Relaxed point defects in In3AsP2 (Cc)

Each is one defect in a periodic cell, named by the atoms that it adds and removes. Nearby atoms may have rearranged, and its site needn't be the most stable one. Unless it was free, the lattice is the bulk crystal's, which may come from another functional.

Si in place of one P atom (As8In24P15Si, charge +1), loosely relaxed in r2SCAN+rVV10:
48
Lattice="-6.0694 6.312 6.8676 -6.0694 -6.312 6.8676 8.5021 6.312 6.8702" pbc="T T T"
In -1.248 -1.032 3.464
In 2.289 1.406 3.87
P -2.424 1.072 4.299
Si 0.919 3.757 4.683
In -2.441 1.057 6.841
P 0.27 4.851 6.848
In -5.952 -1.154 6.917
In -5.961 3.227 6.864
In -2.345 5.235 6.872
In 4.969 5.187 6.91
In -6.007 -5.289 6.962
In 1.592 2.693 7.158
P -3.553 -1.069 7.741
P -3.551 3.172 7.713
As 0.013 0.801 7.808
P 3.931 3.038 7.842
P 7.356 5.24 7.778
In -3.578 3.27 10.245
In -3.645 -0.897 10.289
In -7.216 1.143 10.34
In 3.696 7.457 10.333
In 0.094 9.395 10.296
In -7.362 -3.104 10.355
In 0.062 1.063 10.427
In 3.758 3.061 10.393
In -0.035 5.271 10.567
As -8.614 -0.921 11.139
P -4.788 1.232 11.074
As 2.49 5.258 11.118
As -1.18 -1.105 11.17
P -1.199 3.146 11.16
P -8.437 3.185 11.248
As -4.845 5.339 11.196
P -1.228 7.413 11.196
P 2.466 9.502 11.181
P 2.445 1.076 11.258
In -4.759 0.924 13.586
In -8.402 3.154 13.802
In -1.096 3.18 13.755
In -4.778 4.982 13.77
In -1.057 7.245 13.751
As -2.341 1.027 14.585
P -5.993 2.924 14.618
P -2.372 5.222 14.589
As 1.389 7.343 14.597
P 1.293 3.132 14.653
As -9.638 1.092 14.854
In -2.541 5.314 17.132

Si in place of one P atom (As16In48P31Si, charge -1), relaxed in r2SCAN+rVV10:
96
Lattice="4.853 0 -13.7365 -14.5715 0 -0.0027 -7.2857 12.624 -0.0013" pbc="T T T"
In -2.443 1.044 -13.728
In -9.702 1.059 -13.733
In -6.02 3.206 -13.721
In 1.287 3.21 -13.734
In -9.636 5.191 -13.669
In -2.376 5.209 -13.666
In -13.355 7.351 -13.736
In -9.642 9.515 -13.731
In -2.354 9.526 -13.73
In -13.295 11.509 -13.682
In -6.002 11.526 -13.673
As -7.225 1.043 -12.854
As 0.038 1.071 -12.86
P -10.897 3.132 -12.86
P -7.221 5.286 -12.863
P 0.041 5.258 -12.855
As -10.876 7.368 -12.858
As -3.601 7.387 -12.851
P -14.523 9.436 -12.853
P -7.238 9.455 -12.853
P -10.884 11.565 -12.853
P -3.588 11.582 -12.855
P -3.61 3.134 -12.842
In -10.836 3.089 -10.295
In -3.594 3.107 -10.277
In -7.313 5.252 -10.299
In -0.009 5.268 -10.299
In -14.502 9.401 -10.293
In -7.211 9.432 -10.294
In -10.925 11.558 -10.297
In -3.633 11.59 -10.294
In -7.224 1.128 -10.221
In 0.052 1.105 -10.237
In -10.854 7.398 -10.231
In -3.572 7.427 -10.228
P -4.793 1.021 -9.433
P 2.453 1.047 -9.432
Si -8.457 3.178 -9.427
P -1.18 3.18 -9.427
As -12.116 5.237 -9.444
As -4.815 5.272 -9.439
P -8.437 7.392 -9.432
P -1.165 7.356 -9.422
P -12.099 9.474 -9.427
P -4.809 9.499 -9.425
As -15.722 11.537 -9.443
As -8.455 11.563 -9.431
In -12.127 1.048 -6.885
In -4.865 1.061 -6.88
In -8.43 3.218 -6.895
In -1.142 3.209 -6.869
In -8.508 7.347 -6.882
In -15.784 7.357 -6.877
In -12.074 9.522 -6.871
In -4.786 9.519 -6.87
In -12.058 5.202 -6.83
In -4.796 5.191 -6.819
In -15.727 11.531 -6.827
In -8.43 11.52 -6.817
As -9.662 1.07 -5.977
As -2.383 1.063 -5.994
P -13.307 3.135 -6
P -6.034 3.134 -5.967
P -9.663 5.267 -5.963
P -2.38 5.264 -5.991
As -13.306 7.371 -6.003
As -6.024 7.371 -5.999
P -16.951 9.445 -6
P -9.666 9.448 -6
P -13.309 11.58 -5.997
P -6.018 11.577 -5.996
In -9.657 1.096 -3.374
In -2.357 1.113 -3.375
In -13.278 3.103 -3.442
In -6.002 3.102 -3.427
In -9.726 5.274 -3.427
In -2.425 5.259 -3.437
In -13.284 7.417 -3.385
In -6.005 7.417 -3.38
In -16.925 9.409 -3.446
In -9.639 9.422 -3.446
In -13.36 11.58 -3.443
In -6.064 11.578 -3.444
P 0.058 1.048 -2.555
As -14.518 5.248 -2.559
P -10.875 7.381 -2.555
P -3.59 7.356 -2.554
P -14.523 9.487 -2.555
P -7.238 9.492 -2.554
As -18.162 11.541 -2.559
As -10.879 11.564 -2.56
P -7.242 1.048 -2.546
P -10.878 3.175 -2.545
P -3.603 3.178 -2.549
As -7.244 5.248 -2.55
In -10.927 7.37 -0.008

One interstitial H atom (As6HIn18P12), relaxed in r2SCAN+rVV10 with the lattice free:
37
Lattice="1.244 -6.3739 6.8774 1.2438 6.38 6.8831 -7.3051 0.0095 20.6145" pbc="T T T"
In 1.343 3.271 7.609
P 0.03 -3.182 7.681
As 0.032 1.042 7.757
In -0.014 -3.213 10.23
In 0.073 1.12 10.404
In -0.008 5.382 10.366
As -1.166 -1.059 11.195
P -1.165 3.237 11.164
In -1.146 3.273 13.723
In -1.222 -5.27 13.761
In -1.148 -1.098 13.825
P -2.382 -3.176 14.636
As -2.364 1.107 14.604
P 1.273 -0.963 14.664
In -2.345 -3.211 17.194
In -2.354 1.141 17.238
In -2.404 5.352 17.181
As -3.586 -1.048 18.051
P 0.063 1.112 18.081
P -3.553 3.244 18.078
In -3.607 -5.31 20.611
In -3.542 3.276 20.639
In -3.543 -1.056 20.679
P -4.704 -3.179 21.538
P -1.119 -1.025 21.488
As -4.801 1.11 21.465
In -4.808 5.426 24.026
In -4.719 -3.211 24.124
In -4.742 1.061 24.086
P -6.052 3.23 24.573
As -6.04 -1.064 24.921
P -2.338 1.09 24.932
H -6.154 3.281 25.997
In -6.046 -5.268 27.489
In -5.976 -1.098 27.551
P -3.553 -1.021 28.349
P -4.787 1.107 31.806
